Relaxed structures: Pm-3n W(110) on P-4m2 AlInAs2(100) [zincblende (110)]

2 cells of W(110) on 3 of AlInAs2(100), with [1-10] along [011]; the film is strained by +1.4% and +0.7% in the plane and −0.7% along its normal. The learned potential PET-MAD placed the film on the substrate, for up to three pairs of terminations. DFT then relaxed up to 6 Å on each side of the interface, with the rest of the substrate held and the rest of the film rigid, and the same atoms of each slab alone.

The strained slab of Pm-3n W(110) alone (W64), relaxed in r2SCAN+rVV10:
64
Lattice="4.1398 5.8982 0 -8.2796 5.8982 0 0 0 26.88" pbc="T T F"
W -2.196 5.359 6.583
W -6.338 8.307 6.582
W -0.413 3.536 7.325
W -4.554 6.487 7.325
W -3.635 2.968 7.451
W -7.775 5.919 7.451
W -0.087 6.232 8.224
W -4.226 9.181 8.224
W 1.994 4.721 8.281
W -2.147 7.67 8.281
W -1.643 1.793 8.867
W -5.783 4.743 8.868
W -2.704 4.717 8.956
W -6.844 7.666 8.957
W -0.105 4.027 9.92
W -4.245 6.976 9.92
W -0.101 8.447 9.94
W -4.241 11.396 9.94
W -1.673 6.222 10.798
W 1.457 6.27 10.777
W -5.813 9.171 10.799
W -2.683 9.219 10.777
W -0.117 1.808 11.669
W -2.173 3.277 11.668
W -4.256 4.757 11.669
W -6.313 6.226 11.668
W 0.412 4.767 12.552
W -3.728 7.716 12.552
W -0.619 7.72 12.553
W -4.759 10.669 12.553
W -2.176 5.506 13.44
W 1.966 6.981 13.442
W -6.316 8.455 13.44
W -2.174 9.93 13.442
W -3.73 3.292 14.329
W -0.62 3.296 14.328
W -7.87 6.241 14.329
W -4.76 6.245 14.328
W 1.961 4.754 15.225
W -0.109 6.235 15.22
W -2.179 7.703 15.225
W -4.248 9.184 15.22
W -1.672 1.798 16.06
W -5.812 4.747 16.06
W -2.671 4.799 16.084
W -6.811 7.748 16.084
W -0.108 4.026 16.93
W -4.248 6.975 16.93
W -0.115 8.431 16.949
W -4.255 11.38 16.949
W 1.436 6.21 17.893
W -2.704 9.159 17.893
W -1.656 6.234 18.012
W -5.796 9.184 18.012
W -0.118 1.786 18.586
W -2.183 3.269 18.579
W -4.257 4.735 18.586
W -6.323 6.219 18.579
W 0.324 4.577 19.394
W -3.816 7.526 19.394
W -0.432 7.925 19.567
W -4.572 10.874 19.567
W 1.908 6.846 20.254
W -2.231 9.795 20.254

The interface (Al18As36In18W64), relaxed in r2SCAN+rVV10:
136
Lattice="4.1398 5.8982 0 -8.2796 5.8982 0 0 0 50.4" pbc="T T F"
As -2.072 4.077 6.723
As 2.068 4.076 6.723
As -2.072 9.975 6.723
In -4.142 5.458 7.377
In -0.002 5.458 7.377
In -4.142 11.356 7.377
Al -2.068 2.947 8.904
Al -6.208 8.846 8.904
Al -2.068 8.846 8.904
As 0.001 1.599 8.969
As -4.139 7.498 8.969
As 0.001 7.498 8.969
As -2.066 4.267 11.026
As 2.074 4.267 11.026
As -2.066 10.165 11.026
In -4.136 5.884 11.064
In 0.004 5.884 11.064
In -4.136 11.782 11.064
As 0 1.601 13.11
Al -2.07 2.949 13.11
Al 2.07 2.949 13.11
As -4.14 7.499 13.11
As 0 7.499 13.11
Al -2.07 8.847 13.11
In 0 0 15.18
As -2.07 4.297 15.18
As 2.07 4.297 15.18
In -4.14 5.898 15.18
In 0 5.898 15.18
As -2.07 10.195 15.18
As 0 1.601 17.25
Al -2.07 2.949 17.25
Al 2.07 2.949 17.25
As -4.14 7.499 17.25
As 0 7.499 17.25
Al -2.07 8.847 17.25
In 0 0 19.319
As -2.07 4.297 19.319
As 2.07 4.297 19.319
In -4.14 5.898 19.319
In 0 5.898 19.319
As -2.07 10.195 19.319
As 0 1.601 21.389
Al -2.07 2.949 21.389
Al 2.07 2.949 21.389
As -4.14 7.499 21.389
As 0 7.499 21.389
Al -2.07 8.847 21.389
In 0 0 23.459
As -2.07 4.297 23.459
As 2.07 4.297 23.459
In -4.14 5.898 23.459
In 0 5.898 23.459
As -2.07 10.195 23.459
As -0.041 1.794 25.433
Al -2.188 2.939 25.516
As -4.137 7.545 25.455
Al -2.041 8.784 25.471
Al 2.101 3.043 25.663
As -0.005 7.306 25.694
As -6.528 4.743 26.995
In -4.1 5.628 27.209
In -0.387 0.51 27.65
As -2.089 4.032 27.769
In 0.011 5.691 27.971
As 2.323 4.104 28.108
Al -3.442 9.749 28.943
As -0.917 8.049 29.09
As -4.335 7.144 29.284
Al -2.014 2.752 30.081
As 0.235 1.235 30.224
Al -4.34 4.223 30.28
W 1.463 5.5 30.597
W -5.597 8.819 30.637
W -1.318 5.775 30.683
W -2.611 8.405 30.911
W -4.02 10.761 31.526
W 0.121 3.514 31.551
W 0.082 7.788 31.605
W -4.137 6.39 31.661
W -1.511 1.174 32.418
W -2.507 4.204 32.421
W -6.614 7.188 32.525
W -5.657 4.174 32.583
W 2.146 4.21 33.324
W 0.065 5.671 33.368
W -2.02 7.108 33.399
W -4.112 8.584 33.38
W -3.548 2.701 34.203
W -0.45 2.715 34.187
W -7.704 5.646 34.219
W -4.583 5.653 34.281
W -2.005 4.909 35.117
W 2.149 6.399 35.115
W -6.155 7.875 35.14
W -2.002 9.331 35.141
W 0.586 4.179 36.017
W -3.554 7.128 36.017
W -0.444 7.133 36.016
W -4.583 10.082 36.016
W 0.074 1.234 36.894
W -2.001 2.703 36.902
W -4.066 4.183 36.894
W -6.141 5.652 36.902
W -1.482 5.654 37.779
W 1.627 5.659 37.779
W -5.622 8.603 37.779
W -2.513 8.608 37.779
W 0.07 3.444 38.667
W -4.07 6.393 38.667
W 0.072 7.869 38.669
W -4.068 10.818 38.669
W -1.488 1.223 39.56
W -5.627 4.172 39.56
W -2.509 4.188 39.559
W -6.648 7.137 39.559
W 2.145 4.18 40.427
W 0.074 5.652 40.431
W -1.995 7.13 40.427
W -4.066 8.601 40.431
W -3.572 2.67 41.297
W -0.421 2.742 41.296
W -7.712 5.619 41.297
W -4.561 5.691 41.296
W -1.972 4.96 42.277
W 2.12 6.351 42.28
W -6.111 7.909 42.277
W -2.02 9.3 42.28
W 0.622 4.24 43.037
W -0.481 7.066 43.034
W -3.517 7.189 43.037
W -4.621 10.015 43.034
W 0.081 1.224 43.729
W -1.986 2.7 43.719
W -4.059 4.173 43.729
W -6.126 5.649 43.719

The strained slab of Pm-3n W(110) alone (W64), relaxed in r2SCAN+rVV10:
64
Lattice="4.1398 5.8982 0 -8.2796 5.8982 0 0 0 25.92" pbc="T T F"
W 1.39 5.438 6.544
W -1.33 5.964 6.543
W -2.75 8.387 6.544
W -5.47 8.913 6.543
W 0.003 3.437 7.156
W -4.137 6.386 7.156
W 0.058 7.965 7.156
W -4.082 10.914 7.156
W -1.536 1.259 8.061
W -5.676 4.208 8.061
W -2.541 4.245 8.061
W -6.681 7.194 8.061
W 2.1 4.227 9.012
W 0.03 5.701 9.015
W -2.039 7.176 9.012
W -4.109 8.65 9.015
W -3.596 2.742 9.814
W -0.481 2.76 9.815
W -7.736 5.691 9.814
W -4.621 5.71 9.815
W -2.042 4.96 10.735
W 2.104 6.441 10.734
W -6.182 7.909 10.735
W -2.036 9.39 10.734
W 0.545 4.225 11.622
W -3.595 7.174 11.622
W -0.485 7.178 11.621
W -4.624 10.127 11.621
W 0.033 1.279 12.499
W -2.042 2.749 12.507
W -4.106 4.228 12.499
W -6.182 5.698 12.507
W -1.523 5.7 13.383
W 1.586 5.704 13.384
W -5.663 8.649 13.383
W -2.554 8.653 13.384
W 0.029 3.49 14.271
W -4.111 6.439 14.271
W 0.031 7.914 14.273
W -4.109 10.863 14.273
W -1.529 1.268 15.164
W -5.668 4.218 15.164
W -2.549 4.234 15.163
W -6.689 7.183 15.163
W 2.104 4.226 16.031
W 0.033 5.698 16.035
W -2.036 7.175 16.031
W -4.106 8.647 16.035
W -3.613 2.715 16.901
W -0.462 2.787 16.901
W -7.753 5.665 16.901
W -4.601 5.736 16.901
W -2.013 5.006 17.882
W 2.079 6.397 17.885
W -6.152 7.955 17.882
W -2.061 9.346 17.885
W 0.582 4.286 18.641
W -0.522 7.111 18.639
W -3.558 7.235 18.641
W -4.662 10.06 18.639
W 0.04 1.27 19.334
W -2.027 2.746 19.323
W -4.1 4.219 19.334
W -6.167 5.695 19.323

The interface (Al18As36In18W64), relaxed in r2SCAN+rVV10:
136
Lattice="4.1398 5.8982 0 -8.2796 5.8982 0 0 0 51.2" pbc="T T F"
As -0.004 1.471 6.863
As -4.144 7.369 6.863
As -0.004 7.369 6.863
Al -2.074 2.555 7.606
Al -6.213 8.454 7.606
Al -2.074 8.454 7.606
In 0.002 0.035 9.095
In -4.138 5.933 9.095
In 0.002 5.933 9.095
As -2.07 4.321 9.274
As 2.07 4.321 9.274
As -2.069 10.219 9.274
As 0 1.577 11.261
Al -2.07 2.933 11.316
As -4.14 7.475 11.261
As 0 7.475 11.261
Al -6.21 8.831 11.316
Al -2.07 8.831 11.316
In 0 0 13.359
As -2.07 4.297 13.359
As 2.07 4.297 13.359
In -4.14 5.898 13.359
In 0 5.898 13.359
As -2.07 10.195 13.359
As 0 1.601 15.429
Al -2.07 2.949 15.429
Al 2.07 2.949 15.429
As -4.14 7.499 15.429
As 0 7.499 15.429
Al -2.07 8.847 15.429
In 0 0 17.499
As -2.07 4.297 17.499
As 2.07 4.297 17.499
In -4.14 5.898 17.499
In 0 5.898 17.499
As -2.07 10.195 17.499
As 0 1.601 19.568
Al -2.07 2.949 19.568
Al 2.07 2.949 19.568
As -4.14 7.499 19.568
As 0 7.499 19.568
Al -2.07 8.847 19.568
In 0 0 21.638
As -2.07 4.297 21.638
As 2.07 4.297 21.638
In -4.14 5.898 21.638
In 0 5.898 21.638
As -2.07 10.195 21.638
As 0 1.601 23.708
Al -2.07 2.949 23.708
Al 2.07 2.949 23.708
As -4.14 7.499 23.708
As 0 7.499 23.708
Al -2.07 8.847 23.708
As 2.13 4.4 25.64
In -0.028 5.814 25.729
As -2.094 10.3 25.694
As -2.1 4.231 25.776
In -4.116 5.889 25.802
In 0.021 0.195 25.979
Al -1.994 8.732 27.534
Al -2.094 2.867 27.834
Al 2.226 3.217 27.755
As -4.127 7.573 27.819
As 0.014 7.304 27.871
As 0.106 1.825 28.269
In 3.169 5.2 29.397
As -2.658 4.301 29.712
As -1.958 9.863 29.689
In -0.986 6.481 30.241
In -3.87 7.642 30.48
As 0.734 4.27 30.873
W -0.16 1.752 31.211
W -4.428 4.759 31.397
W -2.933 2.194 31.491
W -3.171 11.002 31.499
W -1.616 4.225 32.134
W -1.604 8.572 32.117
W 2.517 5.664 32.239
W -5.861 7.059 32.285
W -3.192 6.361 33.107
W -0.054 6.362 33.102
W -4.23 9.324 33.146
W 0.925 3.321 33.181
W -1.609 1.97 34.011
W -3.688 3.442 33.985
W -5.784 4.861 34.031
W -7.854 6.37 34.052
W -2.112 7.846 34.826
W -1.116 4.873 34.853
W 2.002 4.888 34.871
W -5.248 7.816 34.879
W 0.445 7.096 35.746
W 0.444 2.677 35.803
W -3.685 5.619 35.752
W -3.7 10.026 35.768
W -2.145 3.406 36.656
W -6.284 6.355 36.656
W 3.025 6.351 36.657
W -1.115 9.3 36.657
W 0.438 4.875 37.542
W -1.627 6.355 37.534
W -3.702 7.824 37.542
W -5.766 9.304 37.534
W -0.074 1.932 38.419
W -4.214 4.881 38.419
W 0.957 7.826 38.419
W -3.183 10.775 38.419
W -1.629 4.142 39.309
W 2.509 5.616 39.307
W -5.769 7.091 39.309
W -1.631 8.565 39.307
W 0.951 3.395 40.2
W -3.188 6.344 40.2
W -0.069 6.36 40.199
W -4.209 9.309 40.199
W -1.627 1.926 41.071
W -3.696 3.403 41.066
W -5.766 4.875 41.071
W -7.836 6.352 41.066
W -1.133 4.842 41.937
W 2.018 4.913 41.936
W -5.273 7.791 41.937
W -2.122 7.863 41.936
W 0.419 2.625 42.92
W -3.721 5.574 42.92
W 0.467 7.132 42.917
W -3.672 10.081 42.917
W -2.182 3.339 43.674
W -6.321 6.288 43.674
W 3.061 6.412 43.677
W -1.078 9.361 43.677
W 0.453 4.872 44.359
W -1.62 6.345 44.369
W -3.687 7.821 44.359
W -5.76 9.294 44.369
